Relaxed surfaces of Ca2Mn3O8 (C2/m)

Miller indices refer to the conventional cell with roughly a = 11.0 Å, b = 5.9 Å, c = 4.9 Å, beta = 109.7°. A slab's termination, or an adsorbate's site, needn't be the most stable one. Unless it was free, the lattice is the bulk crystal's, which may come from another functional.

A (100) slab (8 Ca, 12 Mn and 32 O atoms), relaxed in r2SCAN:
52
Lattice="4.933 0 0 -0.0002 11.6452 0 0 0 24.8631" pbc="T T F"
Ca 3.059 0.003 6.634
Ca 3.061 5.824 6.634
O 0.136 0.002 7.433
O 0.137 5.825 7.434
O 2.204 1.643 7.593
O 4.708 2.915 7.596
O 2.204 4.185 7.593
O 2.204 7.465 7.592
O 4.709 8.736 7.597
O 2.205 10.008 7.594
Mn 0.643 1.429 8.565
Mn 3.118 2.914 8.605
Mn 0.644 4.399 8.565
Mn 0.644 7.252 8.565
Mn 3.118 8.736 8.604
Mn 0.643 10.222 8.565
O 1.216 0.003 9.619
O 4.015 1.603 9.621
O 1.452 2.914 9.593
O 4.015 4.226 9.621
O 1.218 5.825 9.619
O 4.015 7.425 9.621
O 1.453 8.735 9.593
O 4.015 10.047 9.621
Ca 3.086 0.003 10.922
Ca 3.086 5.825 10.922
Ca 4.918 2.914 11.438
Ca 4.917 8.737 11.438
O 3.988 1.314 12.74
O 1.852 2.913 12.745
O 3.988 4.513 12.742
O 3.988 7.137 12.74
O 1.853 8.737 12.743
O 3.987 10.336 12.74
O 1.618 0.003 12.768
O 1.618 5.825 12.769
Mn 4.887 0.003 13.758
Mn 2.428 1.489 13.796
Mn 2.429 4.342 13.797
Mn 4.887 5.826 13.759
Mn 2.428 7.312 13.795
Mn 2.428 10.164 13.795
O 3.296 0.002 14.765
O 0.865 1.273 14.769
O 0.866 4.556 14.771
O 3.295 5.825 14.766
O 0.865 7.098 14.768
O 0.866 10.376 14.767
O 2.933 2.914 14.93
O 2.935 8.736 14.927
Ca 0.012 2.914 15.725
Ca 0.01 8.738 15.728

A (100) slab with H added as an adsorbate (8 Ca, 1 H, 12 Mn and 32 O atoms, net moment 1 μB), relaxed in r2SCAN with the first 16 atoms held:
53
Lattice="4.933 0 0 -0.0002 11.6452 0 0 0 24.8631" pbc="T T F"
Ca 3.059 0.003 6.634
Ca 3.061 5.824 6.634
O 0.136 0.002 7.433
O 0.137 5.825 7.434
O 2.204 1.643 7.593
O 4.708 2.915 7.596
O 2.204 4.185 7.593
O 2.204 7.465 7.592
O 4.709 8.736 7.597
O 2.205 10.008 7.594
Mn 0.643 1.429 8.565
Mn 3.118 2.914 8.605
Mn 0.644 4.399 8.565
Mn 0.644 7.252 8.565
Mn 3.118 8.736 8.604
Mn 0.643 10.222 8.565
O 1.221 0.009 9.617
O 4.017 1.606 9.631
O 1.463 2.915 9.6
O 4.018 4.22 9.635
O 1.22 5.821 9.61
O 4.01 7.418 9.614
O 1.45 8.736 9.585
O 4.013 10.055 9.614
Ca 3.082 0.014 10.945
Ca 3.063 5.803 10.927
Ca 0.013 2.9 11.42
Ca 0.01 8.745 11.438
O 4.104 7.021 12.614
O 1.949 8.727 12.653
O 3.997 10.382 12.668
O 1.632 0.02 12.781
O 1.559 5.647 12.754
O 4.027 1.42 12.92
O 4.002 4.361 12.918
O 1.648 2.869 12.985
Mn 4.872 5.795 13.729
Mn 2.558 7.363 13.734
Mn 2.474 10.135 13.777
Mn 4.915 11.584 13.776
Mn 2.394 1.415 13.936
Mn 2.362 4.354 13.919
O 0.845 10.202 14.626
Ca 4.893 2.863 14.843
O 3.281 5.87 14.755
O 3.326 11.574 14.789
O 0.785 7.154 14.92
O 0.932 1.002 14.957
O 0.901 4.756 14.976
O 3.009 8.848 14.968
O 2.752 2.881 15.066
H 1.13 6.417 15.466
Ca 4.884 8.905 15.937

A (100) slab with H added as an adsorbate (8 Ca, 1 H, 12 Mn and 32 O atoms, net moment 1 μB), relaxed in r2SCAN with the first 16 atoms held:
53
Lattice="4.933 0 0 -0.0002 11.6452 0 0 0 24.8631" pbc="T T F"
Ca 3.059 0.003 6.634
Ca 3.061 5.824 6.634
O 0.136 0.002 7.433
O 0.137 5.825 7.434
O 2.204 1.643 7.593
O 4.708 2.915 7.596
O 2.204 4.185 7.593
O 2.204 7.465 7.592
O 4.709 8.736 7.597
O 2.205 10.008 7.594
Mn 0.643 1.429 8.565
Mn 3.118 2.914 8.605
Mn 0.644 4.399 8.565
Mn 0.644 7.252 8.565
Mn 3.118 8.736 8.604
Mn 0.643 10.222 8.565
O 1.229 0 9.625
O 4.01 1.59 9.622
O 1.448 2.914 9.584
O 4.014 4.226 9.611
O 1.218 5.83 9.613
O 4.013 7.426 9.619
O 1.455 8.739 9.594
O 4.012 10.05 9.631
Ca 3.084 5.839 10.922
Ca 3.106 11.638 10.961
Ca 4.92 2.88 11.431
Ca 4.896 8.714 11.41
O 1.947 2.833 12.605
O 3.988 4.513 12.619
O 1.626 5.727 12.732
O 4.048 1.244 12.75
O 1.65 8.487 12.826
O 1.673 11.635 12.846
O 4.023 7.166 12.869
O 4.116 10.247 12.976
Mn 2.47 4.294 13.707
Mn 4.909 5.704 13.747
Mn 2.488 1.563 13.758
Mn 0.107 0.049 13.862
Mn 2.379 7.181 13.853
Mn 2.395 10.11 13.886
O 0.866 4.334 14.606
O 3.319 5.654 14.743
Ca 4.917 8.671 14.712
O 0.945 1.424 14.766
O 3.05 2.931 14.844
O 3.422 0.228 14.938
O 0.914 6.784 14.898
O 2.766 8.618 14.996
O 0.95 10.569 15.016
H 3.267 0.108 15.878
Ca 0.004 2.964 15.856

A (100) slab with H added as an adsorbate (8 Ca, 1 H, 12 Mn and 32 O atoms, net moment 1 μB), relaxed in r2SCAN with the first 16 atoms held:
53
Lattice="4.933 0 0 -0.0002 11.6452 0 0 0 24.8631" pbc="T T F"
Ca 3.059 0.003 6.634
Ca 3.061 5.824 6.634
O 0.136 0.002 7.433
O 0.137 5.825 7.434
O 2.204 1.643 7.593
O 4.708 2.915 7.596
O 2.204 4.185 7.593
O 2.204 7.465 7.592
O 4.709 8.736 7.597
O 2.205 10.008 7.594
Mn 0.643 1.429 8.565
Mn 3.118 2.914 8.605
Mn 0.644 4.399 8.565
Mn 0.644 7.252 8.565
Mn 3.118 8.736 8.604
Mn 0.643 10.222 8.565
O 4.006 1.587 9.611
O 1.445 2.913 9.58
O 4.011 4.232 9.605
O 1.222 5.834 9.604
O 4.024 7.438 9.636
O 1.466 8.739 9.607
O 4.022 10.041 9.644
O 1.219 11.642 9.62
Ca 3.082 5.83 10.922
Ca 3.066 11.628 10.935
Ca 4.895 2.9 11.424
Ca 0.038 8.747 11.445
O 1.906 2.836 12.563
O 3.947 4.519 12.621
O 1.523 5.643 12.647
O 3.975 1.234 12.665
O 1.59 11.591 12.804
O 4.025 7.213 12.876
O 3.987 10.222 12.98
O 1.692 8.788 13.121
Mn 2.421 1.519 13.728
Mn 2.409 4.257 13.669
Mn 4.896 5.691 13.743
Mn 4.867 0.072 13.827
Mn 2.392 7.123 13.874
Mn 2.351 10.306 13.987
O 0.824 4.33 14.617
O 0.829 1.439 14.666
O 3.29 5.627 14.73
Ca 4.857 8.685 14.679
O 3.271 0.156 14.812
O 2.989 2.889 14.799
O 0.897 6.818 14.912
O 0.856 10.606 15.006
O 2.841 9.125 15.452
Ca 4.856 2.921 15.841
H 2.461 9.571 16.213

A (100) slab (8 Ca, 12 Mn and 32 O atoms), relaxed in r2SCAN with the first 16 atoms held:
52
Lattice="4.933 0 0 -0.0002 11.6452 0 0 0 24.8631" pbc="T T F"
Ca 3.059 0.003 6.634
Ca 3.061 5.824 6.634
O 0.136 0.002 7.433
O 0.137 5.825 7.434
O 2.204 1.643 7.593
O 4.708 2.915 7.596
O 2.204 4.185 7.593
O 2.204 7.465 7.592
O 4.709 8.736 7.597
O 2.205 10.008 7.594
Mn 0.643 1.429 8.565
Mn 3.118 2.914 8.605
Mn 0.644 4.399 8.565
Mn 0.644 7.252 8.565
Mn 3.118 8.736 8.604
Mn 0.643 10.222 8.565
O 4.01 1.594 9.612
O 1.446 2.914 9.583
O 4.011 4.234 9.612
O 1.221 5.831 9.616
O 4.019 7.43 9.632
O 1.462 8.736 9.601
O 4.019 10.041 9.632
O 1.22 11.643 9.616
Ca 3.084 5.842 10.93
Ca 3.083 11.629 10.929
Ca 4.91 2.912 11.438
Ca 4.932 8.735 11.427
O 3.998 1.251 12.649
O 1.944 2.911 12.594
O 3.997 4.573 12.649
O 1.631 5.848 12.771
O 1.631 11.62 12.771
O 4.029 7.245 12.919
O 4.029 10.223 12.919
O 1.67 8.734 12.97
Mn 2.457 1.513 13.718
Mn 2.456 4.31 13.717
Mn 4.912 0.062 13.783
Mn 4.912 5.761 13.783
Mn 2.397 7.255 13.922
Mn 2.397 10.212 13.922
O 0.858 1.441 14.637
O 0.857 4.381 14.637
O 3.312 0.093 14.765
O 3.023 2.912 14.807
O 3.311 5.73 14.766
Ca 4.912 8.734 14.835
O 0.929 6.851 14.937
O 0.929 10.617 14.936
O 2.761 8.734 15.047
Ca 4.917 2.911 15.833
